Relaxed structures: Fm-3m SrSe(100) on C2/m BiSe2(100)

8 cells of SrSe(100) on 3 of BiSe2(100), with [010] along [001]; the film is strained by −0.1% and −2.9% in the plane and +0.7% along its normal. The learned potential PET-MAD placed the film on the substrate, for up to three pairs of terminations. DFT then relaxed up to 6 Å on each side of the interface, with the rest of the substrate held and the rest of the film rigid, and the same atoms of each slab alone.

The interface (48 Bi, 144 Se and 48 Sr atoms), relaxed in r2SCAN+rVV10:
240
Lattice="0 12.1382 0 -12.4865 0 0 0 0 57.6" pbc="T T F"
Se -12.465 0.497 6.58
Se -8.303 0.497 6.58
Se -4.141 0.497 6.58
Bi -10.932 4.266 7.316
Bi -6.77 4.266 7.316
Bi -2.608 4.266 7.316
Se -10.04 6.601 7.788
Se -5.878 6.601 7.788
Se -1.716 6.601 7.788
Bi -10.379 12.075 8.369
Bi -6.217 12.075 8.369
Bi -2.055 12.075 8.369
Se -12.471 9.944 8.539
Se -8.309 9.944 8.539
Se -4.147 9.944 8.539
Se -8.895 4.073 9.189
Se -4.733 4.073 9.189
Se -0.571 4.073 9.189
Se -12.473 1.92 10.179
Se -8.311 1.92 10.179
Se -4.149 1.92 10.179
Se -12.475 8.915 10.688
Se -8.312 8.915 10.688
Se -4.15 8.915 10.688
Bi -10.384 6.903 11.069
Bi -6.222 6.903 11.069
Bi -2.059 6.903 11.069
Se -10.443 11.706 11.769
Se -6.281 11.706 11.769
Se -2.118 11.706 11.769
Bi -10.405 2.245 12.308
Bi -6.243 2.245 12.308
Bi -2.081 2.245 12.308
Se -8.324 5.174 12.459
Se -4.162 5.174 12.459
Se 0 5.174 12.459
Se -10.405 8.134 13.54
Se -6.243 8.134 13.54
Se -2.081 8.134 13.54
Bi -8.324 11.063 13.691
Bi -4.162 11.063 13.691
Bi 0 11.063 13.691
Se -8.324 1.593 14.262
Se -4.162 1.593 14.262
Se 0 1.593 14.262
Bi -8.324 6.488 14.851
Bi -4.162 6.488 14.851
Bi 0 6.488 14.851
Se -10.405 4.425 15.191
Se -6.243 4.425 15.191
Se -2.081 4.425 15.191
Se -10.405 11.265 15.845
Se -6.243 11.265 15.845
Se -2.081 11.265 15.845
Se -10.405 9.092 16.81
Se -6.243 9.092 16.81
Se -2.081 9.092 16.81
Se -10.405 3.793 17.464
Se -6.243 3.793 17.464
Se -2.081 3.793 17.464
Bi -8.324 1.731 17.804
Bi -4.162 1.731 17.804
Bi 0 1.731 17.804
Se -8.324 6.626 18.392
Se -4.162 6.626 18.392
Se 0 6.626 18.392
Bi -8.324 9.294 18.963
Bi -4.162 9.294 18.963
Bi 0 9.294 18.963
Se -10.405 0.084 19.114
Se -6.243 0.084 19.114
Se -2.081 0.084 19.114
Se -8.324 3.045 20.196
Se -4.162 3.045 20.196
Se 0 3.045 20.196
Bi -10.405 5.973 20.347
Bi -6.243 5.973 20.347
Bi -2.081 5.973 20.347
Se -10.405 8.642 20.918
Se -6.243 8.642 20.918
Se -2.081 8.642 20.918
Bi -10.405 1.398 21.506
Bi -6.243 1.398 21.506
Bi -2.081 1.398 21.506
Se -8.324 11.474 21.846
Se -4.162 11.474 21.846
Se 0 11.474 21.846
Se -8.324 6.176 22.5
Se -4.162 6.176 22.5
Se 0 6.176 22.5
Se -8.324 4.003 23.465
Se -4.162 4.003 23.465
Se 0 4.003 23.465
Se -8.324 10.842 24.119
Se -4.162 10.842 24.119
Se 0 10.842 24.119
Bi -10.405 8.78 24.459
Bi -6.243 8.78 24.459
Bi -2.081 8.78 24.459
Se -10.405 1.536 25.048
Se -6.243 1.536 25.048
Se -2.081 1.536 25.048
Bi -10.405 4.205 25.619
Bi -6.243 4.205 25.619
Bi -2.081 4.205 25.619
Se -8.324 7.133 25.77
Se -4.162 7.133 25.77
Se 0 7.133 25.77
Se -10.405 10.094 26.851
Se -6.243 10.094 26.851
Se -2.081 10.094 26.851
Bi -8.324 0.884 27.002
Bi -4.162 0.884 27.002
Bi 0 0.884 27.002
Se -12.444 3.567 27.531
Se -8.338 3.568 27.504
Se -4.129 3.562 27.555
Bi -4.235 8.437 28.172
Bi -0.045 8.454 28.164
Bi -8.371 8.389 28.301
Se -6.263 6.341 28.511
Se -10.407 6.381 28.457
Se -2.063 6.333 28.733
Se -2.066 1.095 29.049
Se -6.206 0.933 29.145
Se -10.328 0.985 29.208
Se -1.287 11.195 30.053
Se -9.842 10.948 30.245
Bi -4.848 2.864 30.599
Bi -8.688 3.253 30.638
Bi -0.305 3.347 30.616
Se -6.401 5.205 30.604
Se -10.574 5.415 30.611
Se -5.414 10.513 30.555
Se -2.194 5.41 30.922
Se -8.736 8.271 31.487
Se -4.789 8.685 32.105
Bi -7.776 10.599 32.07
Bi -12.11 0.105 32.332
Se -0.384 9.399 32.375
Se -1.823 1.769 32.539
Se -10.701 2.807 32.537
Se -6.707 2.594 32.559
Bi -2.825 10.515 32.588
Sr -8.774 6.809 35.136
Se -8.77 9.919 35.172
Se -11.868 0.579 35.255
Sr -8.685 0.845 35.325
Sr -11.916 3.749 35.296
Sr -5.676 3.773 35.34
Se -11.897 6.733 35.327
Se -5.642 6.793 35.296
Sr -2.527 6.797 35.309
Se -5.604 0.656 35.366
Sr -2.566 0.876 35.447
Se -2.572 3.853 35.435
Sr -11.88 9.689 35.354
Sr -5.682 9.78 35.388
Se -2.581 9.906 35.406
Se -8.78 3.824 35.455
Se -8.787 0.735 38.429
Se -11.91 3.726 38.449
Sr -11.887 6.769 38.432
Se -8.78 6.837 38.398
Sr -5.669 6.787 38.427
Se -2.533 6.842 38.439
Sr -8.779 9.841 38.438
Sr -11.889 0.713 38.488
Sr -5.659 0.733 38.468
Se -2.512 0.744 38.494
Sr -8.783 3.797 38.474
Se -5.661 3.756 38.483
Sr -2.545 3.802 38.487
Se -11.908 9.823 38.45
Se -5.664 9.829 38.472
Sr -2.546 9.85 38.528
Se -11.902 0.735 41.594
Sr -8.78 0.735 41.594
Se -5.658 0.735 41.594
Sr -2.537 0.735 41.594
Sr -11.902 3.769 41.594
Se -8.78 3.769 41.594
Sr -5.658 3.769 41.594
Se -2.537 3.769 41.594
Se -11.902 6.804 41.594
Sr -8.78 6.804 41.594
Se -5.658 6.804 41.594
Sr -2.537 6.804 41.594
Sr -11.902 9.838 41.594
Se -8.78 9.838 41.594
Sr -5.658 9.838 41.594
Se -2.537 9.838 41.594
Sr -11.902 0.735 44.741
Se -8.78 0.735 44.741
Sr -5.658 0.735 44.741
Se -2.537 0.735 44.741
Se -11.902 3.769 44.741
Sr -8.78 3.769 44.741
Se -5.658 3.769 44.741
Sr -2.537 3.769 44.741
Sr -11.902 6.804 44.741
Se -8.78 6.804 44.741
Sr -5.658 6.804 44.741
Se -2.537 6.804 44.741
Se -11.902 9.838 44.741
Sr -8.78 9.838 44.741
Se -5.658 9.838 44.741
Sr -2.537 9.838 44.741
Se -11.9 0.739 47.863
Sr -8.774 0.739 47.889
Se -5.656 0.739 47.863
Sr -2.531 0.739 47.889
Sr -11.896 3.773 47.889
Se -8.778 3.774 47.863
Sr -5.652 3.773 47.889
Se -2.535 3.774 47.863
Se -11.9 6.809 47.863
Sr -8.774 6.808 47.889
Se -5.656 6.809 47.863
Sr -2.531 6.808 47.889
Sr -11.896 9.842 47.889
Se -8.778 9.843 47.863
Sr -5.652 9.842 47.889
Se -2.535 9.843 47.863
Sr -11.899 0.74 50.94
Sr -5.656 0.74 50.94
Sr -8.778 3.774 50.94
Sr -2.534 3.774 50.94
Sr -11.899 6.809 50.94
Sr -5.656 6.809 50.94
Sr -8.778 9.843 50.94
Sr -2.534 9.843 50.94
Se -8.777 0.741 51.025
Se -2.534 0.741 51.025
Se -11.899 3.775 51.025
Se -5.656 3.775 51.025
Se -8.777 6.81 51.025
Se -2.534 6.81 51.025
Se -11.899 9.844 51.025
Se -5.656 9.844 51.025

The strained slab of Fm-3m SrSe(100) alone (48 Se and 48 Sr atoms), relaxed in r2SCAN+rVV10:
96
Lattice="0 12.1382 0 -12.4865 0 0 0 0 28.8" pbc="T T F"
Se -11.916 0.724 6.544
Se -5.673 0.724 6.544
Se -8.794 3.758 6.544
Se -2.551 3.758 6.544
Se -11.916 6.793 6.544
Se -5.673 6.793 6.544
Se -8.794 9.827 6.544
Se -2.551 9.827 6.544
Sr -8.794 0.723 6.628
Sr -2.551 0.723 6.628
Sr -11.916 3.757 6.628
Sr -5.673 3.757 6.628
Sr -8.794 6.792 6.628
Sr -2.551 6.792 6.628
Sr -11.916 9.826 6.628
Sr -5.673 9.826 6.628
Sr -11.917 0.721 9.679
Se -8.796 0.722 9.705
Sr -5.674 0.721 9.679
Se -2.553 0.722 9.705
Se -11.918 3.757 9.705
Sr -8.795 3.755 9.679
Se -5.674 3.757 9.705
Sr -2.552 3.755 9.679
Sr -11.917 6.79 9.679
Se -8.796 6.791 9.705
Sr -5.674 6.79 9.679
Se -2.553 6.791 9.705
Se -11.918 9.826 9.705
Sr -8.795 9.825 9.679
Se -5.674 9.826 9.705
Sr -2.552 9.825 9.679
Se -11.919 0.719 12.826
Sr -8.797 0.719 12.826
Se -5.675 0.719 12.826
Sr -2.554 0.719 12.826
Sr -11.919 3.753 12.826
Se -8.797 3.753 12.826
Sr -5.675 3.753 12.826
Se -2.554 3.753 12.826
Se -11.919 6.788 12.826
Sr -8.797 6.788 12.826
Se -5.675 6.788 12.826
Sr -2.554 6.788 12.826
Sr -11.919 9.822 12.826
Se -8.797 9.822 12.826
Sr -5.675 9.822 12.826
Se -2.554 9.822 12.826
Sr -11.919 0.719 15.973
Se -8.797 0.719 15.973
Sr -5.675 0.719 15.973
Se -2.554 0.719 15.973
Se -11.919 3.753 15.973
Sr -8.797 3.753 15.973
Se -5.675 3.753 15.973
Sr -2.554 3.753 15.973
Sr -11.919 6.788 15.973
Se -8.797 6.788 15.973
Sr -5.675 6.788 15.973
Se -2.554 6.788 15.973
Se -11.919 9.822 15.973
Sr -8.797 9.822 15.973
Se -5.675 9.822 15.973
Sr -2.554 9.822 15.973
Se -11.917 0.723 19.095
Sr -8.791 0.723 19.12
Se -5.673 0.723 19.095
Sr -2.548 0.723 19.12
Sr -11.912 3.757 19.12
Se -8.795 3.758 19.095
Sr -5.669 3.757 19.12
Se -2.552 3.758 19.095
Se -11.917 6.792 19.095
Sr -8.791 6.792 19.12
Se -5.673 6.792 19.095
Sr -2.548 6.792 19.12
Sr -11.912 9.826 19.12
Se -8.795 9.827 19.095
Sr -5.669 9.826 19.12
Se -2.552 9.827 19.095
Sr -11.916 0.724 22.172
Sr -5.673 0.724 22.172
Sr -8.794 3.758 22.172
Sr -2.551 3.758 22.172
Sr -11.916 6.793 22.172
Sr -5.673 6.793 22.172
Sr -8.794 9.827 22.172
Sr -2.551 9.827 22.172
Se -8.794 0.725 22.256
Se -2.551 0.725 22.256
Se -11.916 3.759 22.256
Se -5.673 3.759 22.256
Se -8.794 6.794 22.256
Se -2.551 6.794 22.256
Se -11.916 9.828 22.256
Se -5.673 9.828 22.256
